Relaxed structures from a DFT study of interstitial C near the interface of SiO2 on the polar faces of 4H-SiC

They can include metastable forms and reference structures, such as a clean host or a free molecule. Learned potentials proposed many of the starting structures, and made any amorphous part.

A periodic cell (C92H8O63Si120, charge -1, net moment 1 μB), relaxed in r2SCAN:
283
Lattice="11.0972 0 0 -0.4268 11.089 0 -0.8096 0.6209 25.9901" pbc="T T T"
C 4.072 4.627 0.419
C 3.175 7.634 0.545
C 4.939 1.645 0.628
C 0.947 5.285 0.602
C 6.173 6.867 0.621
C 7.97 1.035 0.726
C 1.896 2.38 0.746
C 7.066 3.866 0.692
C 8.285 9.024 0.681
C 5.316 9.854 0.707
C 2.328 10.558 0.736
C 10.859 0.111 0.751
C 10.02 3.047 0.759
C 9.183 6.063 0.793
C 0.192 8.287 0.787
Si 2.705 5.836 1
Si 3.635 2.91 1.214
Si 5.776 5.108 1.177
Si 4.894 8.122 1.218
Si 6.606 2.176 1.332
Si 7.855 7.318 1.331
Si 1.911 8.809 1.322
Si 7.041 10.324 1.254
Si 4.042 11.049 1.346
Si 1.471 0.66 1.371
Si 0.613 3.583 1.357
Si 8.746 4.312 1.37
Si -0.214 6.573 1.404
Si 9.994 9.496 1.369
Si 9.641 1.366 1.485
C 2.659 5.809 2.864
C 3.632 2.909 3.149
C 5.773 5.09 3.055
C 4.904 8.109 3.079
C 6.598 2.161 3.224
C 0.621 3.609 3.239
C 8.737 4.354 3.245
C 7.876 7.32 3.218
C 1.925 8.793 3.218
C 7.039 10.312 3.177
C 4.044 11.031 3.229
C 1.481 0.666 3.251
C 9.609 1.388 3.32
C -0.216 6.567 3.265
C 10.01 9.518 3.251
Si 4.404 6.323 3.381
Si 3.199 1.184 3.85
Si 5.316 3.422 3.827
Si 2.353 4.158 3.79
Si 7.429 5.594 3.828
Si 1.537 7.042 3.834
Si 6.582 8.564 3.812
Si 6.176 0.436 3.851
Si 0.219 1.9 3.912
Si 8.303 2.635 3.883
Si 10.45 4.845 3.882
Si 9.589 7.795 3.879
Si 3.63 9.277 3.852
Si 0.637 10.017 3.875
Si 8.733 10.749 3.891
C 3.922 6.229 5.01
C 5.325 3.42 5.749
C 2.325 4.113 5.737
C 7.457 5.59 5.737
C 6.59 8.584 5.729
C 6.176 0.43 5.752
C 3.198 1.178 5.758
C 0.202 1.898 5.792
C 8.303 2.633 5.769
C 10.446 4.849 5.77
C 1.445 7.085 5.762
C 9.572 7.81 5.768
C 3.631 9.285 5.768
C 0.633 10.033 5.773
C 8.732 10.76 5.777
C 4.571 6.384 6.264
Si 1.491 0.674 6.4
Si 9.585 1.398 6.387
Si 6.587 2.154 6.38
Si 3.613 2.918 6.384
Si 0.644 3.629 6.389
Si 8.739 4.362 6.374
Si 2.758 5.86 6.38
Si -0.231 6.585 6.386
Si 7.854 7.331 6.359
Si 1.912 8.783 6.391
Si 10.018 9.531 6.396
Si 7.023 10.29 6.393
Si 4.043 11.024 6.391
Si 5.807 5.101 6.496
Si 4.934 8.128 6.513
C 1.485 0.676 8.299
C 9.582 1.395 8.268
C 6.588 2.132 8.277
C 3.618 2.899 8.296
C 0.64 3.63 8.278
C 8.734 4.357 8.267
C -0.226 6.581 8.272
C 7.859 7.336 8.251
C 1.911 8.799 8.293
C 10.015 9.538 8.29
C 7.019 10.289 8.3
C 4.041 11.031 8.303
C 5.768 5.089 8.361
C 2.713 5.836 8.351
C 4.905 8.117 8.386
Si 9.157 6.116 8.848
Si 7.881 0.921 8.927
Si 4.883 1.665 8.95
Si 1.913 2.411 8.932
Si 10.043 3.11 8.866
Si 7.013 3.845 8.901
Si 4.024 4.624 8.945
Si 6.171 6.84 8.939
Si 3.184 7.56 8.946
Si 0.201 8.299 8.912
Si 8.299 9.05 8.914
Si 2.337 10.525 8.925
Si -0.658 11.269 8.915
Si 1.037 5.347 8.954
Si 5.318 9.817 8.982
C 10.05 3.096 10.736
C 6.998 3.837 10.748
C 9.154 6.122 10.705
C 7.882 0.924 10.849
C 6.169 6.835 10.837
C 0.193 8.297 10.814
C 8.296 9.048 10.821
C 2.329 10.529 10.824
C -0.665 11.277 10.817
C 4.882 1.659 10.892
C 1.908 2.415 10.851
C 4.036 4.614 10.864
C 1.033 5.342 10.869
C 3.19 7.574 10.862
C 5.315 9.806 10.88
Si 8.739 4.356 11.144
Si 1.475 0.68 11.428
Si 5.772 5.092 11.426
Si -0.265 6.564 11.43
Si 7.882 7.304 11.425
Si 1.896 8.803 11.443
Si 10.015 9.546 11.418
Si 9.589 1.428 11.472
Si 6.609 2.16 11.486
Si 3.602 2.908 11.523
Si 0.6 3.623 11.485
Si 2.757 5.848 11.483
Si 4.9 8.069 11.496
Si 7.026 10.286 11.474
Si 4.02 11.01 11.508
C 8.747 4.346 12.869
C 1.476 0.682 13.293
C 5.817 5.083 13.314
C -0.287 6.542 13.34
C 7.903 7.277 13.328
C 1.876 8.803 13.323
C 10.015 9.564 13.295
C 6.621 2.175 13.426
C 0.565 3.627 13.445
C 2.781 5.864 13.397
C 4.918 8.061 13.447
C 7.025 10.284 13.366
C 4.015 10.987 13.432
C 9.585 1.456 13.46
C 3.583 2.923 13.493
Si 7.638 5.442 13.839
Si 8.358 2.882 13.919
Si 10.2 4.799 13.894
Si 1.42 7.079 13.929
Si 9.597 7.823 13.887
Si 0.617 10.05 13.913
Si 6.167 0.427 13.994
Si 3.162 1.153 13.991
Si 0.225 1.878 14.02
Si 5.346 3.413 13.997
Si 4.551 6.302 13.958
Si 6.661 8.532 14
Si 8.731 10.784 13.962
Si 2.248 4.197 14.068
Si 3.553 9.222 14.06
C 8.722 4.409 15.192
H 1.258 7.158 15.376
O 9.541 7.961 15.522
O 6.041 0.412 15.612
O 2.956 1.034 15.627
O 5.498 3.621 15.636
O 4.78 6.165 15.594
O 6.986 8.575 15.639
O 0.669 10.216 15.564
O 8.736 10.533 15.6
O 0.426 1.662 15.687
O 1.996 4.476 15.689
O 3.318 8.949 15.682
Si 1.53 0.549 16.248
Si 8.485 9.022 16.165
H 8.699 4.448 16.278
Si 5.175 4.913 16.555
H 10.393 1.743 17.092
Si 2.39 5.131 17.121
O 2.43 6.747 17.131
Si 3.072 8.242 17.133
Si 6.212 0.741 17.165
O 7.437 1.783 17.314
O 3.871 4.574 17.453
O 6.266 5.278 17.688
O 8.744 8.972 17.736
O 4.879 1.452 17.769
O 4.539 8.168 17.8
O 6.075 10.406 17.899
O 1.222 11.506 17.851
O 10.006 1.532 17.956
O 2.091 9.103 18.095
O 1.476 4.568 18.334
Si 8.595 2.152 18.381
O 8.708 3.773 18.52
O 8.933 6.48 18.705
Si 5.566 9.061 18.654
Si 8.377 7.986 18.958
Si 1.468 10.323 18.959
O 6.766 8.062 19.072
Si 4.544 2.209 19.165
O 2.98 2.591 19.286
Si 5.873 5.033 19.282
O 5.476 3.477 19.443
Si 8.692 5.074 19.488
O 0.044 10.009 19.645
Si 1.864 3.689 19.653
O 8.141 1.447 19.767
H 4.827 5.929 19.764
O 4.82 9.542 19.989
O 0.513 2.976 20.195
O 7.224 5.223 20.157
O 2.481 10.665 20.199
O 4.949 1.154 20.312
O 9.036 8.575 20.296
O 9.802 4.864 20.636
Si 4.038 10.755 20.691
Si 10.078 9.69 20.82
O 2.415 4.648 20.866
Si 8.651 1.164 21.269
Si -0.528 3.592 21.29
O 9.238 10.987 21.299
O 9.501 2.474 21.716
O 1.009 6.685 21.732
O -0.236 9.033 22.072
O 7.333 0.929 22.192
Si 1.63 5.245 22.161
O 4.518 10.649 22.233
O 0.398 4.206 22.489
Si 0.161 7.628 22.743
Si 5.621 11.516 23.067
O 9.906 6.809 23.159
O 2.531 5.512 23.472
O 5.218 1.559 23.825
O 1.131 7.9 24.014
O 8.758 4.446 24.056
O 4.129 3.693 24.155
O 5.085 6 24.233
O 3.937 8.194 24.2
O 6.687 8.264 24.209
O 9.766 2.04 24.299
O 2.365 10.126 24.265
O 8.722 10.381 24.315
O 6.181 10.659 24.296
O 0.002 11.257 24.314
O 2.625 1.593 24.352
Si 9.511 5.87 24.415
Si 3.698 5.167 24.55
Si 4.078 2.214 24.737
Si 5.33 7.524 24.749
Si 2.439 8.574 24.705
Si 7.332 9.668 24.818
Si 1.502 11.326 24.885
Si 9.637 11.636 24.88
Si 8.787 3.12 25.029
O -0.176 5.609 25.193
O 7.453 2.118 25.312
O 8.5 6.758 25.325
H 1.005 3.01 25.641
H 6.33 4.423 25.593
H 4.487 10.555 25.609
H -0.637 8.87 25.681

A periodic cell (C92H8O63Si120, charge -2), relaxed in r2SCAN:
283
Lattice="11.0972 0 0 -0.4268 11.089 0 -0.8096 0.6209 25.9901" pbc="T T T"
C 4.107 4.607 0.388
C 3.207 7.626 0.527
C 4.963 1.636 0.627
C 0.974 5.268 0.573
C 6.208 6.851 0.61
C 7.993 1.024 0.728
C 1.918 2.364 0.749
C 7.094 3.859 0.698
C 8.313 9.011 0.683
C 5.343 9.848 0.694
C 2.353 10.539 0.743
C 10.882 0.098 0.757
C 10.043 3.038 0.762
C 9.226 6.056 0.815
C 0.226 8.269 0.805
Si 2.73 5.816 0.948
Si 3.656 2.901 1.211
Si 5.798 5.098 1.179
Si 4.929 8.111 1.206
Si 6.63 2.168 1.335
Si 7.888 7.303 1.34
Si 1.944 8.78 1.347
Si 7.064 10.312 1.256
Si 1.497 0.643 1.379
Si 0.641 3.577 1.361
Si 8.774 4.307 1.383
Si -0.155 6.555 1.449
Si 10.025 9.477 1.38
Si 4.067 11.035 1.353
Si 9.664 1.356 1.489
C 2.684 5.749 2.762
C 3.651 2.89 3.145
C 5.794 5.077 3.063
C 4.953 8.09 3.05
C 6.618 2.152 3.223
C 0.642 3.599 3.242
C 7.912 7.31 3.223
C 1.969 8.773 3.236
C 7.062 10.304 3.179
C 4.069 11.013 3.234
C 1.499 0.648 3.257
C 9.626 1.378 3.324
C 8.761 4.348 3.255
Si 4.403 6.292 3.347
C -0.128 6.554 3.307
C 10.036 9.503 3.26
Si 6.192 0.426 3.848
Si 3.218 1.167 3.846
Si 5.325 3.409 3.817
Si 2.386 4.168 3.774
Si 7.446 5.589 3.826
Si 6.605 8.549 3.801
Si 0.238 1.894 3.909
Si 8.32 2.631 3.881
Si 10.485 4.856 3.887
Si 9.646 7.764 3.881
Si 3.663 9.234 3.861
Si 0.67 9.987 3.878
Si 8.754 10.736 3.89
Si 1.814 7.001 3.981
C 3.672 6.406 4.867
C 5.304 3.417 5.734
C 2.307 4.104 5.737
C 7.424 5.596 5.737
C 6.572 8.583 5.727
C 6.171 0.434 5.753
C 3.191 1.179 5.759
C 0.193 1.895 5.793
C 8.293 2.635 5.77
C 10.43 4.849 5.783
C 9.555 7.81 5.776
C 3.616 9.304 5.781
C 0.626 10.034 5.781
C 8.726 10.758 5.78
C 1.391 7.101 5.862
C 4.454 6.423 6.135
Si 1.483 0.673 6.395
Si 9.576 1.398 6.381
Si 6.574 2.163 6.369
Si 3.594 2.919 6.374
Si 0.629 3.627 6.387
Si 8.716 4.37 6.369
Si 5.716 5.139 6.426
Si 2.712 5.853 6.384
Si -0.263 6.588 6.411
Si 7.837 7.335 6.351
Si 1.897 8.787 6.414
Si 10.011 9.528 6.393
Si 7.012 10.287 6.386
Si 4.035 11.03 6.389
Si 4.894 8.127 6.491
C 1.473 0.682 8.303
C 9.568 1.402 8.268
C 6.57 2.145 8.271
C 3.602 2.906 8.296
C 0.622 3.636 8.283
C 8.712 4.367 8.268
C 5.729 5.119 8.315
C -0.254 6.583 8.299
C 7.841 7.344 8.251
C 1.899 8.814 8.317
C 10.002 9.543 8.295
C 7.005 10.296 8.3
C 4.028 11.043 8.308
C 2.7 5.84 8.365
C 4.887 8.124 8.378
Si 7.864 0.932 8.917
Si 4.868 1.675 8.943
Si 1.898 2.418 8.927
Si 10.023 3.119 8.861
Si 6.981 3.869 8.871
Si 4.004 4.634 8.936
Si 9.133 6.124 8.854
Si 6.149 6.852 8.924
Si 3.17 7.568 8.945
Si 0.186 8.305 8.916
Si 8.284 9.056 8.909
Si 2.325 10.536 8.93
Si -0.671 11.276 8.911
Si 1.02 5.354 8.954
Si 5.302 9.822 8.973
C 10.031 3.105 10.736
C 6.973 3.854 10.73
C 9.132 6.13 10.713
C 7.865 0.935 10.846
C 6.151 6.844 10.832
C 0.176 8.306 10.822
C 8.28 9.057 10.822
C 2.315 10.54 10.832
C -0.68 11.285 10.819
C 4.866 1.668 10.891
C 1.892 2.423 10.853
C 4.021 4.621 10.863
C 1.017 5.349 10.874
C 3.175 7.583 10.867
C 5.3 9.815 10.879
Si 8.715 4.364 11.135
Si 1.459 0.689 11.428
Si 5.754 5.103 11.418
Si -0.283 6.572 11.428
Si 7.862 7.313 11.421
Si 1.881 8.812 11.442
Si 9.998 9.554 11.416
Si 9.572 1.437 11.466
Si 6.591 2.174 11.472
Si 3.586 2.916 11.517
Si 0.583 3.631 11.48
Si 2.742 5.855 11.478
Si 4.884 8.079 11.489
Si 7.01 10.296 11.468
Si 4.006 11.02 11.505
C 8.726 4.35 12.863
C 1.46 0.689 13.297
C 5.8 5.091 13.31
C -0.305 6.548 13.341
C 7.885 7.285 13.328
C 1.86 8.81 13.326
C 9.999 9.572 13.298
C 6.604 2.185 13.419
C 0.548 3.634 13.446
C 2.766 5.871 13.397
C 4.903 8.068 13.447
C 7.01 10.292 13.364
C 4.001 10.995 13.434
C 9.569 1.463 13.462
C 3.567 2.93 13.493
Si 7.621 5.45 13.834
Si 8.341 2.889 13.914
Si 10.181 4.805 13.888
Si 1.404 7.085 13.927
Si 9.58 7.829 13.884
Si 0.601 10.056 13.912
Si 6.153 0.436 13.987
Si 3.147 1.16 13.989
Si 0.209 1.885 14.02
Si 5.33 3.421 13.99
Si 4.536 6.31 13.953
Si 6.645 8.54 13.998
Si 8.715 10.792 13.961
Si 2.233 4.204 14.063
Si 3.539 9.23 14.056
C 8.704 4.416 15.188
H 1.244 7.163 15.375
O 9.524 7.966 15.521
O 6.037 0.424 15.609
O 2.943 1.041 15.628
O 5.485 3.626 15.632
O 4.767 6.171 15.593
O 6.971 8.583 15.639
O 0.655 10.221 15.567
O 8.721 10.539 15.602
O 0.413 1.668 15.69
O 1.985 4.481 15.688
O 3.308 8.957 15.682
Si 1.518 0.554 16.247
Si 8.47 9.027 16.162
H 8.683 4.457 16.274
Si 5.165 4.919 16.55
H 10.383 1.747 17.075
Si 2.382 5.136 17.117
O 2.423 6.753 17.134
Si 3.068 8.246 17.129
Si 6.208 0.746 17.161
O 7.43 1.789 17.32
O 3.863 4.58 17.452
O 6.258 5.281 17.684
O 8.734 8.973 17.734
O 4.873 1.452 17.767
O 4.538 8.168 17.79
O 10.003 1.54 17.943
O 6.072 10.409 17.893
O 1.215 11.506 17.851
O 2.095 9.107 18.098
O 1.468 4.572 18.329
Si 8.594 2.153 18.382
O 8.704 3.775 18.525
Si 5.561 9.064 18.646
O 8.927 6.482 18.71
Si 8.371 7.989 18.958
Si 1.466 10.325 18.96
O 6.759 8.066 19.071
Si 4.536 2.209 19.163
O 2.971 2.59 19.274
Si 5.866 5.034 19.278
O 5.466 3.479 19.439
Si 8.687 5.074 19.494
Si 1.858 3.69 19.646
O 0.043 10.002 19.642
O 8.152 1.44 19.766
H 4.822 5.932 19.76
O 4.807 9.546 19.975
O 0.505 2.979 20.185
O 7.216 5.223 20.155
O 2.476 10.671 20.201
O 4.941 1.157 20.31
O 9.03 8.579 20.295
O 9.796 4.864 20.641
Si 4.036 10.757 20.693
Si 10.083 9.683 20.824
O 2.417 4.643 20.855
Si 8.659 1.158 21.272
Si -0.527 3.592 21.292
O 9.252 10.986 21.299
O 9.503 2.473 21.713
O 1.012 6.671 21.732
O -0.227 9.018 22.066
O 7.338 0.92 22.182
Si 1.643 5.237 22.163
O 4.532 10.639 22.225
O 0.41 4.196 22.483
Si 0.171 7.617 22.751
Si 5.636 11.498 23.072
O 9.909 6.806 23.159
O 2.562 5.494 23.457
O 5.232 1.533 23.831
O 1.159 7.893 24.003
O 4.161 3.672 24.125
O 8.759 4.438 24.053
O 5.115 5.99 24.205
O 3.966 8.185 24.186
O 6.716 8.251 24.199
O 2.383 10.121 24.248
O 9.783 2.031 24.301
O 8.746 10.373 24.314
O 6.21 10.637 24.285
O 0.024 11.253 24.317
O 2.643 1.584 24.357
Si 9.514 5.862 24.419
Si 3.736 5.146 24.536
Si 4.098 2.204 24.743
Si 5.358 7.509 24.743
Si 2.469 8.572 24.701
Si 7.362 9.651 24.823
Si 1.525 11.313 24.896
Si 9.66 11.628 24.89
Si 8.805 3.114 25.036
O -0.173 5.581 25.172
O 7.472 2.109 25.311
O 8.524 6.754 25.342
H 1.019 2.994 25.644
H 6.36 4.418 25.599
H 4.511 10.57 25.599
H -0.602 8.842 25.7

A periodic cell (C92H8O63Si120, charge -2), relaxed in r2SCAN:
283
Lattice="11.0972 0 0 -0.4268 11.089 0 -0.8096 0.6209 25.9901" pbc="T T T"
C 4.06 4.634 0.485
C 4.937 1.642 0.64
C 3.17 7.626 0.621
C 7.965 1.042 0.727
C 7.043 3.89 0.748
C 0.971 5.302 0.705
C 6.155 6.861 0.69
C 8.276 9.025 0.702
C 10.854 0.111 0.761
C 1.891 2.382 0.757
C 10.02 3.054 0.77
C 9.181 6.069 0.811
C 0.186 8.29 0.804
C 5.307 9.827 0.762
C 2.321 10.559 0.758
Si 3.63 2.907 1.24
Si 2.746 5.847 1.169
Si 6.606 2.183 1.345
Si 5.739 5.119 1.291
Si 4.88 8.098 1.335
Si 7.034 10.326 1.276
Si 1.465 0.662 1.385
Si 0.612 3.584 1.381
Si 8.738 4.319 1.392
Si -0.225 6.582 1.438
Si 7.845 7.316 1.366
Si 1.901 8.813 1.359
Si 9.985 9.496 1.385
Si 4.04 11.049 1.366
Si 9.636 1.369 1.492
C 2.747 5.835 3.08
C 6.604 2.156 3.227
C 3.623 2.904 3.163
C 5.716 5.096 3.158
C 7.863 7.317 3.241
C 4.888 8.118 3.186
C 1.91 8.805 3.241
C 7.043 10.325 3.182
C 4.038 11.053 3.235
C 1.473 0.67 3.26
C 9.611 1.393 3.322
C 0.623 3.611 3.255
C 8.738 4.358 3.254
C -0.226 6.575 3.283
C 10 9.521 3.261
Si 5.319 3.403 3.834
Si 2.35 4.151 3.809
Si 6.178 0.437 3.855
Si 3.193 1.192 3.856
Si 0.217 1.902 3.916
Si 8.307 2.64 3.886
Si 10.448 4.847 3.888
Si 7.411 5.591 3.88
Si 4.474 6.412 3.877
Si 1.516 7.062 3.873
Si 9.568 7.799 3.894
Si 6.583 8.579 3.854
Si 3.614 9.314 3.885
Si 0.625 10.024 3.886
Si 8.729 10.758 3.896
C 5.26 6.389 5.597
C 3.794 6.739 5.581
C 6.184 0.438 5.75
C 5.346 3.356 5.746
C 2.337 4.127 5.735
C 6.617 8.674 5.729
C 3.183 1.225 5.759
C 0.208 1.902 5.793
C 8.321 2.622 5.773
C 10.49 4.836 5.773
C 7.617 5.54 5.76
C 1.316 7.12 5.759
C 9.524 7.829 5.774
C 3.603 9.419 5.761
C 0.62 10.047 5.777
C 8.749 10.783 5.778
Si 7.801 7.335 6.34
Si 4.878 8.066 6.312
Si 1.492 0.679 6.391
Si 9.598 1.398 6.382
Si 6.605 2.129 6.372
Si 3.629 2.932 6.378
Si 0.662 3.619 6.376
Si 8.814 4.33 6.38
Si 5.938 5.02 6.392
Si 2.547 5.873 6.405
Si -0.307 6.6 6.373
Si 1.923 8.802 6.366
Si 10.009 9.536 6.387
Si 7.038 10.318 6.382
Si 4.037 11.081 6.377
C 7.848 7.328 8.236
C 4.876 8.053 8.244
C 1.483 0.671 8.294
C 9.585 1.388 8.267
C 6.594 2.12 8.269
C 3.618 2.887 8.288
C 0.645 3.619 8.269
C 8.747 4.339 8.273
C 5.747 5.077 8.274
C 2.724 5.829 8.305
C -0.239 6.576 8.263
C 1.903 8.798 8.275
C 10.008 9.533 8.284
C 7.019 10.286 8.289
C 4.038 11.034 8.289
Si 9.143 6.11 8.83
Si 7.879 0.911 8.916
Si 4.89 1.654 8.933
Si 1.916 2.4 8.919
Si 10.047 3.097 8.863
Si 7.006 3.84 8.86
Si 4.032 4.608 8.898
Si 1.031 5.34 8.925
Si 6.149 6.825 8.854
Si 3.186 7.562 8.881
Si 0.195 8.296 8.89
Si 8.288 9.039 8.89
Si 5.304 9.771 8.891
Si 2.337 10.519 8.902
Si -0.66 11.26 8.902
C 10.054 3.086 10.732
C 6.992 3.836 10.715
C 9.15 6.113 10.69
C 7.88 0.916 10.838
C 1.909 2.405 10.839
C 4.035 4.607 10.826
C 1.037 5.336 10.841
C 6.159 6.823 10.782
C 3.186 7.562 10.817
C 0.19 8.29 10.796
C 8.293 9.039 10.801
C 5.307 9.777 10.819
C 2.326 10.52 10.805
C -0.666 11.268 10.807
C 4.883 1.649 10.876
Si 8.735 4.348 11.116
Si 1.474 0.669 11.409
Si 5.769 5.089 11.386
Si 2.76 5.841 11.447
Si -0.268 6.558 11.402
Si 7.87 7.294 11.386
Si 4.895 8.052 11.448
Si 1.896 8.793 11.411
Si 10.01 9.535 11.396
Si 7.016 10.271 11.435
Si 9.588 1.417 11.456
Si 6.608 2.156 11.459
Si 3.603 2.9 11.495
Si 0.604 3.615 11.465
Si 4.022 10.992 11.469
C 8.741 4.334 12.844
C 1.475 0.672 13.277
C 5.812 5.075 13.282
C -0.29 6.531 13.316
C 7.894 7.267 13.297
C 1.875 8.792 13.299
C 10.012 9.553 13.277
C 7.017 10.273 13.336
C 9.583 1.446 13.448
C 6.619 2.169 13.403
C 0.564 3.62 13.43
C 2.78 5.854 13.368
C 4.914 8.049 13.412
C 4.018 10.975 13.405
C 3.582 2.916 13.473
Si 7.633 5.435 13.809
Si 8.355 2.874 13.897
Si 10.195 4.79 13.869
Si 4.549 6.294 13.925
Si 1.419 7.069 13.9
Si 9.59 7.811 13.857
Si 0.615 10.038 13.89
Si 8.725 10.772 13.936
Si 6.166 0.42 13.967
Si 3.163 1.141 13.965
Si 0.224 1.868 14.002
Si 5.346 3.407 13.969
Si 2.248 4.19 14.047
Si 6.654 8.521 13.967
Si 3.554 9.211 14.03
C 8.716 4.404 15.168
H 1.264 7.143 15.35
O 9.529 7.944 15.495
O 0.67 10.204 15.545
O 6.051 0.418 15.591
O 2.96 1.02 15.604
O 5.503 3.618 15.611
O 4.779 6.161 15.565
O 6.977 8.563 15.611
O 8.726 10.519 15.576
O 0.428 1.652 15.672
O 2.001 4.474 15.674
O 3.325 8.943 15.659
Si 8.476 9.007 16.136
Si 1.533 0.538 16.225
H 8.693 4.447 16.254
Si 5.181 4.912 16.525
Si 6.211 0.745 17.146
H 10.389 1.732 17.079
Si 2.399 5.129 17.105
O 2.44 6.746 17.114
Si 3.078 8.243 17.112
O 7.435 1.784 17.32
O 3.881 4.572 17.431
O 4.874 1.454 17.746
O 6.273 5.28 17.66
O 8.743 8.96 17.708
O 4.54 8.174 17.791
O 1.226 11.499 17.831
O 10.006 1.528 17.946
O 6.071 10.409 17.883
O 2.094 9.101 18.077
O 1.495 4.578 18.331
Si 8.598 2.149 18.382
O 8.716 3.771 18.521
Si 5.57 9.065 18.644
O 8.941 6.48 18.701
Si 8.384 7.988 18.942
Si 1.477 10.322 18.945
Si 4.549 2.211 19.146
O 6.771 8.065 19.057
O 2.988 2.601 19.286
Si 5.878 5.034 19.253
O 5.487 3.478 19.415
Si 8.697 5.074 19.486
O 0.059 10.012 19.646
Si 1.876 3.705 19.658
H 4.829 5.928 19.731
O 8.154 1.447 19.772
O 4.836 9.545 19.986
O 7.222 5.228 20.137
O 0.52 2.996 20.193
O 2.498 10.669 20.177
O 4.964 1.156 20.287
O 9.044 8.586 20.275
O 9.799 4.869 20.64
Si 4.053 10.762 20.684
Si 10.09 9.69 20.821
O 2.427 4.657 20.875
Si 8.66 1.165 21.279
Si -0.519 3.603 21.298
O 9.249 10.987 21.299
O 9.515 2.476 21.715
O 1.034 6.696 21.748
O -0.231 9.024 22.071
O 7.338 0.934 22.197
Si 1.65 5.254 22.182
O 4.521 10.669 22.227
O 0.411 4.214 22.491
Si 0.186 7.634 22.769
Si 5.621 11.529 23.081
O 9.947 6.801 23.192
O 2.536 5.519 23.499
O 5.214 1.581 23.821
O 1.144 7.914 24.04
O 8.83 4.454 24.075
O 4.095 3.702 24.197
O 9.767 2.03 24.306
O 5.076 5.997 24.288
O 3.931 8.184 24.259
O 6.667 8.259 24.265
O 2.373 10.112 24.32
O 8.708 10.379 24.328
O 6.171 10.66 24.302
O 0.001 11.243 24.328
O 2.627 1.576 24.36
Si 9.568 5.879 24.469
Si 3.681 5.178 24.613
Si 4.072 2.214 24.758
Si 5.317 7.515 24.825
Si 2.441 8.562 24.778
Si 7.318 9.669 24.848
Si 1.5 11.317 24.914
Si 9.635 11.628 24.896
Si 8.802 3.124 25.044
O 7.451 2.141 25.311
O -0.113 5.671 25.262
O 8.518 6.756 25.342
H 6.284 4.49 25.645
H 1.002 3.012 25.652
H -0.641 8.868 25.699
H 4.465 10.477 25.662
